Relaxed structures: Ag(111) on LiF(001) (rock salt structure)

The metal film is strained to fit the substrate, and the learned potential PET-MAD placed it. DFT then relaxed the substrate's upper half and the film's two nearest planes, with the rest of the film rigid.

The interface (48 Ag, 55 F and 55 Li atoms), relaxed in r2SCAN+rVV10:
158
Lattice="2.8095 8.4285 0 -8.4285 5.619 0 0 0 29.0501" pbc="T T F"
F -1.405 1.407 5.5
F -4.215 4.216 5.5
F -1.405 4.216 5.5
F 1.404 4.216 5.5
F -7.024 7.026 5.5
F -4.215 7.026 5.5
F -1.405 7.026 5.5
F 1.404 7.026 5.5
F -4.215 9.835 5.5
F -1.405 9.835 5.5
F -4.215 12.645 5.5
Li 0 0.003 5.559
Li -2.809 2.812 5.559
Li 0 2.812 5.559
Li -5.619 5.622 5.559
Li -2.809 5.622 5.559
Li 0 5.622 5.559
Li -5.619 8.431 5.559
Li -2.809 8.431 5.559
Li 0 8.431 5.559
Li -5.619 11.241 5.559
Li -2.809 11.241 5.559
F 0 0.002 7.512
Li -1.404 1.407 7.5
F -2.809 2.812 7.512
F 0 2.812 7.512
Li -4.214 4.216 7.5
Li -1.404 4.216 7.5
Li 1.405 4.216 7.5
F -5.619 5.621 7.512
F -2.809 5.621 7.512
F 0 5.621 7.512
Li -7.023 7.026 7.5
Li -4.214 7.026 7.5
Li -1.404 7.026 7.5
Li 1.405 7.026 7.5
F -5.619 8.431 7.512
F -2.809 8.431 7.512
F 0 8.431 7.512
Li -4.214 9.835 7.5
Li -1.404 9.835 7.5
F -5.619 11.24 7.512
F -2.809 11.24 7.512
Li -4.214 12.645 7.5
Li 0 0 9.497
F -1.405 1.405 9.497
Li -2.809 2.809 9.497
Li 0 2.81 9.497
F -4.214 4.214 9.497
F -1.405 4.214 9.497
F 1.405 4.214 9.497
Li -5.619 5.619 9.497
Li -2.81 5.619 9.497
Li 0 5.619 9.497
F -7.024 7.024 9.497
F -4.214 7.024 9.497
F -1.405 7.024 9.497
F 1.405 7.024 9.497
Li -5.619 8.428 9.497
Li -2.81 8.428 9.497
Li 0 8.428 9.497
F -4.214 9.833 9.497
F -1.405 9.833 9.497
Li -5.619 11.238 9.497
Li -2.809 11.238 9.497
F -4.214 12.643 9.497
Li -1.405 1.404 11.488
F -2.81 2.816 11.489
F 0 2.809 11.488
Li -4.216 4.215 11.485
Li -1.405 4.218 11.482
Li 1.405 4.215 11.49
F -8.425 5.618 11.488
F -5.617 5.617 11.493
F -2.812 5.621 11.492
F -0.004 5.619 11.487
Li -7.022 7.021 11.483
Li -4.212 7.025 11.486
Li -1.403 7.028 11.486
Li 1.405 7.023 11.489
F -5.618 8.423 11.489
F -2.809 8.428 11.488
F 0.001 8.431 11.486
Li -4.214 9.832 11.489
Li -1.405 9.835 11.489
F -5.619 11.236 11.486
F -2.81 11.241 11.489
Li -4.216 12.639 11.487
Li -2.809 2.818 13.45
Li -0.001 2.808 13.444
F -1.402 1.407 13.494
F -4.221 4.219 13.52
F -1.411 4.224 13.512
F 1.403 4.21 13.491
Li -5.618 5.615 13.458
Li -2.81 5.627 13.458
Li -0.006 5.622 13.453
F -7.016 7.014 13.511
F -4.206 7.024 13.518
F -1.399 7.035 13.509
F 1.405 7.022 13.496
Li -5.619 8.421 13.452
Li -2.803 8.434 13.459
Li 0.009 8.437 13.454
F -4.215 9.829 13.499
F -1.405 9.841 13.498
Li -5.627 11.229 13.455
Li -2.814 11.236 13.458
F -4.219 12.633 13.512
Li -5.613 14.042 13.452
Ag -2.747 2.189 16.524
Ag 0.068 2.914 16.541
Ag -4.602 4.315 16.463
Ag -1.797 5.004 16.491
Ag 1.017 5.728 16.508
Ag -6.501 6.436 16.485
Ag -3.696 7.117 16.469
Ag -0.89 7.804 16.495
Ag 1.925 8.527 16.514
Ag -5.548 9.25 16.513
Ag -2.743 9.93 16.497
Ag -4.598 12.064 16.478
Ag -1.12 1.75 18.848
Ag -2.992 3.86 18.829
Ag -0.178 4.569 18.841
Ag -7.671 5.266 18.829
Ag -4.866 5.962 18.817
Ag -2.065 6.661 18.825
Ag 0.749 7.37 18.838
Ag -6.731 8.074 18.841
Ag -3.926 8.771 18.829
Ag -1.125 9.469 18.837
Ag -5.789 10.894 18.834
Ag -2.984 11.589 18.82
Ag -1.369 3.401 21.16
Ag -6.052 4.806 21.16
Ag -3.242 5.508 21.16
Ag -0.433 6.211 21.16
Ag -7.925 6.913 21.16
Ag -5.115 7.615 21.16
Ag -2.306 8.318 21.16
Ag 0.504 9.02 21.16
Ag -6.988 9.722 21.16
Ag -4.179 10.425 21.16
Ag -1.369 11.127 21.16
Ag -6.052 12.532 21.16
Ag -2.618 2.23 23.513
Ag 0.191 2.933 23.513
Ag -4.491 4.338 23.513
Ag -1.682 5.04 23.513
Ag 1.128 5.742 23.513
Ag -6.364 6.445 23.513
Ag -3.555 7.147 23.513
Ag -0.745 7.849 23.513
Ag 2.064 8.552 23.513
Ag -5.428 9.254 23.513
Ag -2.618 9.957 23.513
Ag -4.491 12.064 23.513

The substrate's slab alone (55 F and 55 Li atoms), relaxed in r2SCAN+rVV10:
110
Lattice="2.8095 8.4285 0 -8.4285 5.619 0 0 0 29.0501" pbc="T T F"
F -1.405 1.407 5.5
F -4.215 4.216 5.5
F -1.405 4.216 5.5
F 1.404 4.216 5.5
F -7.024 7.026 5.5
F -4.215 7.026 5.5
F -1.405 7.026 5.5
F 1.404 7.026 5.5
F -4.215 9.835 5.5
F -1.405 9.835 5.5
F -4.215 12.645 5.5
Li 0 0.003 5.559
Li -2.809 2.812 5.559
Li 0 2.812 5.559
Li -5.619 5.622 5.559
Li -2.809 5.622 5.559
Li 0 5.622 5.559
Li -5.619 8.431 5.559
Li -2.809 8.431 5.559
Li 0 8.431 5.559
Li -5.619 11.241 5.559
Li -2.809 11.241 5.559
F 0 0.002 7.512
Li -1.404 1.407 7.5
F -2.809 2.812 7.512
F 0 2.812 7.512
Li -4.214 4.216 7.5
Li -1.404 4.216 7.5
Li 1.405 4.216 7.5
F -5.619 5.621 7.512
F -2.809 5.621 7.512
F 0 5.621 7.512
Li -7.023 7.026 7.5
Li -4.214 7.026 7.5
Li -1.404 7.026 7.5
Li 1.405 7.026 7.5
F -5.619 8.431 7.512
F -2.809 8.431 7.512
F 0 8.431 7.512
Li -4.214 9.835 7.5
Li -1.404 9.835 7.5
F -5.619 11.24 7.512
F -2.809 11.24 7.512
Li -4.214 12.645 7.5
Li 0 0 9.497
F -1.405 1.405 9.497
Li -2.809 2.809 9.497
Li 0 2.81 9.497
F -4.214 4.214 9.497
F -1.405 4.214 9.497
F 1.405 4.214 9.497
Li -5.619 5.619 9.497
Li -2.81 5.619 9.497
Li 0 5.619 9.497
F -7.024 7.024 9.497
F -4.214 7.024 9.497
F -1.405 7.024 9.497
F 1.405 7.024 9.497
Li -5.619 8.428 9.497
Li -2.81 8.428 9.497
Li 0 8.428 9.497
F -4.214 9.833 9.497
F -1.405 9.833 9.497
Li -5.619 11.238 9.497
Li -2.809 11.238 9.497
F -4.214 12.643 9.497
Li -1.407 1.402 11.489
F -2.812 2.807 11.477
F -0.003 2.807 11.477
Li -4.217 4.211 11.489
Li -1.407 4.211 11.489
Li 1.402 4.211 11.489
F -5.622 5.616 11.477
F -2.812 5.616 11.477
F -0.003 5.616 11.477
Li -7.027 7.021 11.489
Li -4.217 7.021 11.489
Li -1.408 7.021 11.489
Li 1.402 7.021 11.489
F -5.622 8.426 11.477
F -2.812 8.426 11.477
F -0.003 8.426 11.477
F 2.807 8.426 11.477
Li -4.217 9.83 11.489
Li -1.407 9.83 11.489
F -5.622 11.235 11.477
F -2.812 11.235 11.477
Li -4.217 12.64 11.489
Li -2.814 2.808 13.426
Li -0.004 2.808 13.426
Li -5.623 5.617 13.426
Li -2.814 5.617 13.426
Li -0.004 5.617 13.426
Li -5.623 8.427 13.426
Li -2.814 8.427 13.426
Li -0.004 8.427 13.426
Li 2.805 8.427 13.426
Li -5.623 11.236 13.426
Li -2.814 11.236 13.426
F -1.407 1.398 13.485
F -4.216 4.208 13.485
F -1.407 4.208 13.485
F 1.403 4.208 13.485
F -7.026 7.017 13.485
F -4.216 7.017 13.485
F -1.407 7.017 13.485
F 1.403 7.017 13.485
F -4.216 9.827 13.485
F -1.407 9.827 13.485
F -4.216 12.636 13.485

The strained film alone (48 Ag atoms), relaxed in r2SCAN+rVV10:
48
Lattice="2.8095 8.4285 0 -8.4285 5.619 0 0 0 29.0501" pbc="T T F"
Ag -2.856 2.175 15.802
Ag -0.047 2.878 15.802
Ag -4.729 4.283 15.802
Ag -1.92 4.985 15.802
Ag 0.89 5.687 15.802
Ag -6.603 6.39 15.802
Ag -3.793 7.092 15.802
Ag -0.983 7.794 15.802
Ag 1.826 8.497 15.802
Ag -5.666 9.199 15.802
Ag -2.856 9.902 15.802
Ag -4.729 12.009 15.802
Ag -1.229 1.721 18.135
Ag -3.102 3.828 18.135
Ag -0.293 4.53 18.135
Ag -7.785 5.233 18.135
Ag -4.975 5.935 18.135
Ag -2.166 6.637 18.135
Ag 0.644 7.34 18.135
Ag -6.848 8.042 18.135
Ag -4.039 8.745 18.135
Ag -1.229 9.447 18.135
Ag -5.912 10.852 18.135
Ag -3.102 11.554 18.135
Ag 0.396 1.273 20.456
Ag -1.477 3.38 20.456
Ag 1.333 4.082 20.456
Ag -6.159 4.785 20.456
Ag -3.35 5.487 20.456
Ag -0.54 6.189 20.456
Ag 2.269 6.892 20.456
Ag -5.223 7.594 20.456
Ag -2.413 8.297 20.456
Ag 0.396 8.999 20.456
Ag -4.286 10.404 20.456
Ag -1.477 11.106 20.456
Ag -2.726 2.209 22.809
Ag 0.084 2.912 22.809
Ag -4.599 4.317 22.809
Ag -1.789 5.019 22.809
Ag 1.02 5.721 22.809
Ag -6.472 6.424 22.809
Ag -3.662 7.126 22.809
Ag -0.853 7.828 22.809
Ag 1.957 8.531 22.809
Ag -5.535 9.233 22.809
Ag -2.726 9.936 22.809
Ag -4.599 12.043 22.809
